Relaxed crystal structures

CrRuO5 (Imm2), relaxed in r2SCAN+rVV10:
{"group": "Imm2", "cell": {"a": 6.191, "b": 7.28, "c": 3.427}, "sites": [["Cr", "2a", 0, 0, 0], ["Ru", "2b", 0, 0.5, 0.083], ["O", "2a", 0, 0, 0.5056], ["O", "4c", 0.3091, 0, 0.026], ["O", "4d", 0, 0.2619, 0.0178]]}

CrRuO5 (Pnma), relaxed in r2SCAN+rVV10:
{"group": "Pnma", "cell": {"a": 7.205, "b": 6.615, "c": 7.477}, "sites": [["Ru", "4c", 0.1204, 0.25, 0.2563], ["Cr", "4c", 0.8765, 0.25, 0.8619], ["O", "4c", 0.6891, 0.25, -0.0136], ["O", "4c", 0.0576, 0.25, 0.996], ["O", "8d", 0.879, 0.0491, 0.7298], ["O", "4c", 0.3688, 0.25, 0.2029]]}

CrRuO5 (P21/c), relaxed in r2SCAN+rVV10:
{"group": "P2_1/n", "cell": {"a": 12.177, "b": 4.598, "c": 5.125, "beta": 101.61}, "sites": [["Cr", "4e", 0.1303, 0.2568, 0.2702], ["Ru", "4e", 0.648, 0.7426, 0.2918], ["O", "4e", 0.0035, 0.1018, 0.255], ["O", "4e", 0.1089, 0.5554, 0.4669], ["O", "4e", 0.6046, 0.0647, 0.4781], ["O", "4e", 0.3002, 0.4411, 0.3584], ["O", "4e", 0.7985, 0.9088, 0.3742]]}

CrRuO5 (C2/c), relaxed in r2SCAN+rVV10:
{"group": "C2/c", "cell": {"a": 7.592, "b": 7.274, "c": 7.215, "beta": 119.51}, "sites": [["Ru", "4b", 0, 0.5, 0], ["Cr", "4e", 0, 0.1014, 0.25], ["O", "8f", 0.2017, -0.0333, 0.3402], ["O", "8f", -0.0208, 0.2351, 0.0566], ["O", "4e", 0, 0.5486, 0.25]]}

CrRuO5 (P-1), relaxed in r2SCAN+rVV10:
{"group": "P-1", "cell": {"a": 5.529, "b": 5.567, "c": 7.051, "alpha": 76.73, "beta": 78.48, "gamma": 60.78}, "sites": [["Cr", "2i", 0.209, 0.4484, 0.2533], ["Ru", "2i", 0.4518, 0.1711, 0.8512], ["O", "2i", 0.1328, 0.3927, 0.6777], ["O", "2i", 0.2433, 0.9941, 0.9968], ["O", "2i", 0.2543, 0.4742, 0.0148], ["O", "2i", 0.3494, 0.1076, 0.3322], ["O", "2i", 0.3779, 0.5917, 0.3162]]}

CrRuO5 (P4/n), relaxed in r2SCAN+rVV10:
{"group": "P4/n", "origin": 2, "cell": {"a": 6.492, "c": 3.715}, "sites": [["Ru", "2c", 0.25, 0.25, 0.2594], ["Cr", "2b", 0.25, 0.75, 0.5], ["O", "2c", 0.25, 0.25, 0.7579], ["O", "8g", 0.3175, 0.5484, 0.2544]]}

CrRuO5 (P-1), relaxed in r2SCAN+rVV10:
{"group": "P-1", "cell": {"a": 5.421, "b": 9.014, "c": 10.311, "alpha": 88.71, "beta": 98.79, "gamma": 89.8}, "sites": [["Cr", "2i", 0.879, 0.7574, 0.1268], ["Ru", "2i", 0.8901, 0.2571, 0.1237], ["Ru", "2i", 0.3783, -0.011, 0.123], ["Ru", "2i", 0.3897, 0.4912, 0.1238], ["Cr", "2i", 0.7229, 0.101, 0.3891], ["Cr", "2i", 0.2229, 0.6193, 0.3874], ["O", "2i", 0.6548, 0.1029, 0.0491], ["O", "2i", 0.6524, 0.6049, 0.0464], ["O", "2i", 0.1504, 0.1468, 0.0449], ["O", "2i", 0.1451, 0.6449, 0.0452], ["O", "2i", 0.1285, 0.8814, 0.1805], ["O", "2i", 0.1405, 0.3856, 0.1858], ["O", "2i", 0.6331, 0.8508, 0.1793], ["O", "2i", 0.6389, 0.3562, 0.1899], ["O", "2i", 0.456, 0.1006, 0.2868], ["O", "2i", 0.4315, 0.6075, 0.2857], ["O", "2i", 0.9379, 0.1382, 0.2952], ["O", "2i", 0.9532, 0.6401, 0.2907], ["O", "2i", 0.7097, 0.2316, 0.5094], ["O", "2i", 0.7709, 0.9412, 0.4513], ["O", "2i", 0.2241, 0.4686, 0.466]]}

CrRuO5 (P1), relaxed in r2SCAN+rVV10:
{"group": "P1", "cell": {"a": 6.632, "b": 10.372, "c": 12.461, "alpha": 65.42, "beta": 89.98, "gamma": 89.87}, "sites": [["Cr", "1a", 0, 0, 0], ["Cr", "1a", 0.0006, 0.5007, 0.0022], ["Cr", "1a", 0.4257, 0.2823, 0.4999], ["Cr", "1a", 0.4311, 0.7818, 0.5019], ["Cr", "1a", 0.4994, 0.8732, 0.8183], ["Cr", "1a", 0.5028, 0.3712, 0.8162], ["Cr", "1a", 0.9263, 0.5938, 0.318], ["Cr", "1a", 0.9304, 0.0944, 0.316], ["Ru", "1a", 0.119, 0.4739, 0.6013], ["Ru", "1a", 0.1188, 0.9703, 0.6044], ["Ru", "1a", 0.3086, 0.2086, 0.1016], ["Ru", "1a", 0.3107, 0.7075, 0.1051], ["Ru", "1a", 0.619, 0.4014, 0.2166], ["Ru", "1a", 0.6207, 0.9032, 0.2139], ["Ru", "1a", 0.8099, 0.1659, 0.7146], ["Ru", "1a", 0.8096, 0.6652, 0.7171], ["O", "1a", 0.005, 0.3002, 0.6322], ["O", "1a", 0.0112, 0.7943, 0.6363], ["O", "1a", 0.0869, 0.3464, 0.0121], ["O", "1a", 0.0931, 0.8425, 0.0168], ["O", "1a", 0.1444, 0.6424, 0.2482], ["O", "1a", 0.1448, 0.1473, 0.2455], ["O", "1a", 0.1592, 0.0681, 0.062], ["O", "1a", 0.1659, 0.5656, 0.0631], ["O", "1a", 0.2638, 0.1546, 0.562], ["O", "1a", 0.2674, 0.6541, 0.5606], ["O", "1a", 0.2803, 0.8936, 0.7495], ["O", "1a", 0.2926, 0.3918, 0.7411], ["O", "1a", 0.3348, 0.4266, 0.5077], ["O", "1a", 0.339, 0.9228, 0.5191], ["O", "1a", 0.4166, 0.8535, 0.1358], ["O", "1a", 0.4258, 0.3501, 0.1326], ["O", "1a", 0.4582, 0.3094, 0.3602], ["O", "1a", 0.4626, 0.8191, 0.361], ["O", "1a", 0.4645, 0.2638, 0.9556], ["O", "1a", 0.4709, 0.7657, 0.9592], ["O", "1a", 0.5044, 0.5748, 0.1828], ["O", "1a", 0.5081, 0.0778, 0.1816], ["O", "1a", 0.5873, 0.029, 0.8038], ["O", "1a", 0.5891, 0.5264, 0.8034], ["O", "1a", 0.6424, 0.2393, 0.5716], ["O", "1a", 0.6472, 0.734, 0.572], ["O", "1a", 0.6623, 0.8065, 0.7571], ["O", "1a", 0.6764, 0.3029, 0.7597], ["O", "1a", 0.7616, 0.2217, 0.2584], ["O", "1a", 0.7615, 0.7202, 0.255], ["O", "1a", 0.7814, 0.9762, 0.0676], ["O", "1a", 0.7839, 0.4765, 0.0733], ["O", "1a", 0.839, 0.4499, 0.3074], ["O", "1a", 0.8443, 0.9555, 0.2974], ["O", "1a", 0.9201, 0.0271, 0.6783], ["O", "1a", 0.9266, 0.5233, 0.6859], ["O", "1a", 0.9561, 0.5661, 0.4574], ["O", "1a", 0.9602, 0.055, 0.4577], ["O", "1a", 0.9655, 0.6118, 0.8632], ["O", "1a", 0.9774, 0.1051, 0.8579]]}

CrRuO5 (Immm), relaxed in r2SCAN+rVV10:
{"group": "Immm", "cell": {"a": 3.388, "b": 6.174, "c": 7.293}, "sites": [["Cr", "2a", 0, 0, 0], ["Ru", "2c", 0.5, 0.5, 0], ["O", "2b", 0, 0.5, 0.5], ["O", "4g", 0, 0.3097, 0], ["O", "4i", 0, 0, 0.2594]]}

CrMoO5 (P-1), relaxed in r2SCAN+rVV10:
{"group": "P-1", "cell": {"a": 5.437, "b": 5.488, "c": 7.04, "alpha": 109.19, "beta": 109.18, "gamma": 91.74}, "sites": [["Cr", "1a", 0, 0, 0], ["Cr", "1b", 0, 0, 0.5], ["Mo", "2i", 0.3976, 0.6435, 0.2617], ["O", "2i", 0.0387, 0.9719, 0.7448], ["O", "2i", 0.2539, 0.3241, 0.6484], ["O", "2i", 0.2664, 0.3098, 0.1494], ["O", "2i", 0.2756, 0.786, 0.0658], ["O", "2i", 0.2922, 0.8039, 0.478]]}

RuO4 (C2/c), no spin, relaxed in r2SCAN+rVV10:
{"group": "C2/c", "cell": {"a": 9.105, "b": 4.285, "c": 8.238, "beta": 116.62}, "sites": [["Ru", "4e", 0, 0.2556, 0.25], ["O", "8f", 0.1197, 0.0285, 0.1918], ["O", "8f", 0.1188, 0.4829, 0.4272]]}

CrRuO5 (P21), relaxed in r2SCAN+rVV10:
{"group": "P2_1", "cell": {"a": 5.237, "b": 4.546, "c": 12.58, "beta": 101.54}, "sites": [["Cr", "2a", 0.1265, 0, 0.1725], ["Cr", "2a", 0.3672, 0.0016, 0.8215], ["Ru", "2a", 0.0351, 0.4556, 0.3929], ["Ru", "2a", 0.4671, 0.4536, 0.6066], ["O", "2a", 0.0504, 0.1616, 0.7441], ["O", "2a", 0.101, 0.7891, 0.0728], ["O", "2a", 0.1246, 0.2731, 0.5389], ["O", "2a", 0.1648, 0.6681, 0.8443], ["O", "2a", 0.2066, 0.1354, 0.3347], ["O", "2a", 0.2858, 0.7684, 0.6538], ["O", "2a", 0.3333, 0.2612, 0.1514], ["O", "2a", 0.3776, 0.6308, 0.4575], ["O", "2a", 0.3947, 0.1473, 0.9332], ["O", "2a", 0.4502, 0.7665, 0.2524]]}

CrRuO5 (P-1), relaxed in r2SCAN+rVV10:
{"group": "P-1", "cell": {"a": 5.33, "b": 9.128, "c": 13.669, "alpha": 83.28, "beta": 92.73, "gamma": 89.93}, "sites": [["Cr", "1a", 0, 0, 0], ["Cr", "1c", 0, 0.5, 0], ["Cr", "2i", 0.4992, 0.2509, 0.0005], ["Cr", "2i", 0.5259, 0.271, 0.3849], ["Cr", "2i", 1.0304, 0.847, 0.3826], ["Ru", "2i", 0.7107, 0.9711, 0.1847], ["Ru", "2i", 0.7178, 0.4711, 0.1865], ["Ru", "2i", 0.2103, 0.2145, 0.1849], ["Ru", "2i", 0.2179, 0.7138, 0.1851], ["O", "2i", 0.2056, 0.1483, 0.0495], ["O", "2i", 0.2093, 0.6469, 0.0503], ["O", "2i", 0.706, 0.085, 0.0486], ["O", "2i", 0.71, 0.5855, 0.0505], ["O", "2i", 0.5058, 0.3207, 0.1265], ["O", "2i", 0.5095, 0.8193, 0.1267], ["O", "2i", 0.0088, 0.3855, 0.126], ["O", "2i", 0.0071, 0.8854, 0.1262], ["O", "2i", 0.9276, 0.1144, 0.2219], ["O", "2i", 0.9383, 0.6106, 0.2251], ["O", "2i", 0.4293, 0.0575, 0.2227], ["O", "2i", 0.4384, 0.5589, 0.2257], ["O", "2i", 0.26, 0.2939, 0.3059], ["O", "2i", 0.2554, 0.7928, 0.306], ["O", "2i", 0.7525, 0.3477, 0.3053], ["O", "2i", 0.7602, 0.8499, 0.306], ["O", "2i", 0.4905, 0.3544, 0.4771], ["O", "2i", 0.5893, 0.1037, 0.4164], ["O", "2i", 1.0034, 0.7362, 0.4785], ["O", "2i", 0.0983, 1.0053, 0.4087]]}

CrRuO5 (P4/n), relaxed in HSE06+D3:
{"group": "P4/n", "origin": 2, "cell": {"a": 6.501, "c": 3.705}, "sites": [["Ru", "2c", 0.25, 0.25, 0.2628], ["Cr", "2b", 0.25, 0.75, 0.5], ["O", "2c", 0.25, 0.25, 0.7612], ["O", "8g", 0.3101, 0.5498, 0.2574]]}

CrRuO5 (C2/c), relaxed in HSE06+D3:
{"group": "C2/c", "cell": {"a": 7.548, "b": 7.382, "c": 7.181, "beta": 119.17}, "sites": [["Ru", "4b", 0, 0.5, 0], ["Cr", "4e", 0, 0.1081, 0.25], ["O", "8f", 0.1994, -0.0228, 0.3416], ["O", "8f", -0.0138, 0.2384, 0.0618], ["O", "4e", 0, 0.5486, 0.25]]}

CrRuO5 (P-421m), relaxed in r2SCAN+rVV10:
{"group": "P-42_1m", "cell": {"a": 4.427, "c": 31.327}, "sites": [["Cr", "2c", 0, 0.5, 0.0231], ["Cr", "2c", 0, 0.5, 0.1154], ["Cr", "2c", 0, 0.5, 0.8389], ["Cr", "2c", 0, 0.5, 0.9309], ["Ru", "2c", 0, 0.5, 0.211], ["Ru", "2c", 0, 0.5, 0.3158], ["Ru", "2c", 0, 0.5, 0.5617], ["Ru", "2c", 0, 0.5, 0.7405], ["O", "4e", 0.1934, 0.6934, 0.7901], ["O", "4e", 0.1924, 0.6924, 0.2583], ["O", "4e", 0.1972, 0.6972, 0.9769], ["O", "4e", 0.1972, 0.6972, 0.0693], ["O", "4e", 0.1998, 0.6998, 0.1618], ["O", "4e", 0.1973, 0.6973, 0.8843], ["O", "4e", 0.2118, 0.7118, 0.6969], ["O", "4e", 0.2191, 0.7191, 0.347], ["O", "4e", 0.2206, 0.7206, 0.5925], ["O", "4e", 0.2794, 0.7794, 0.469]]}
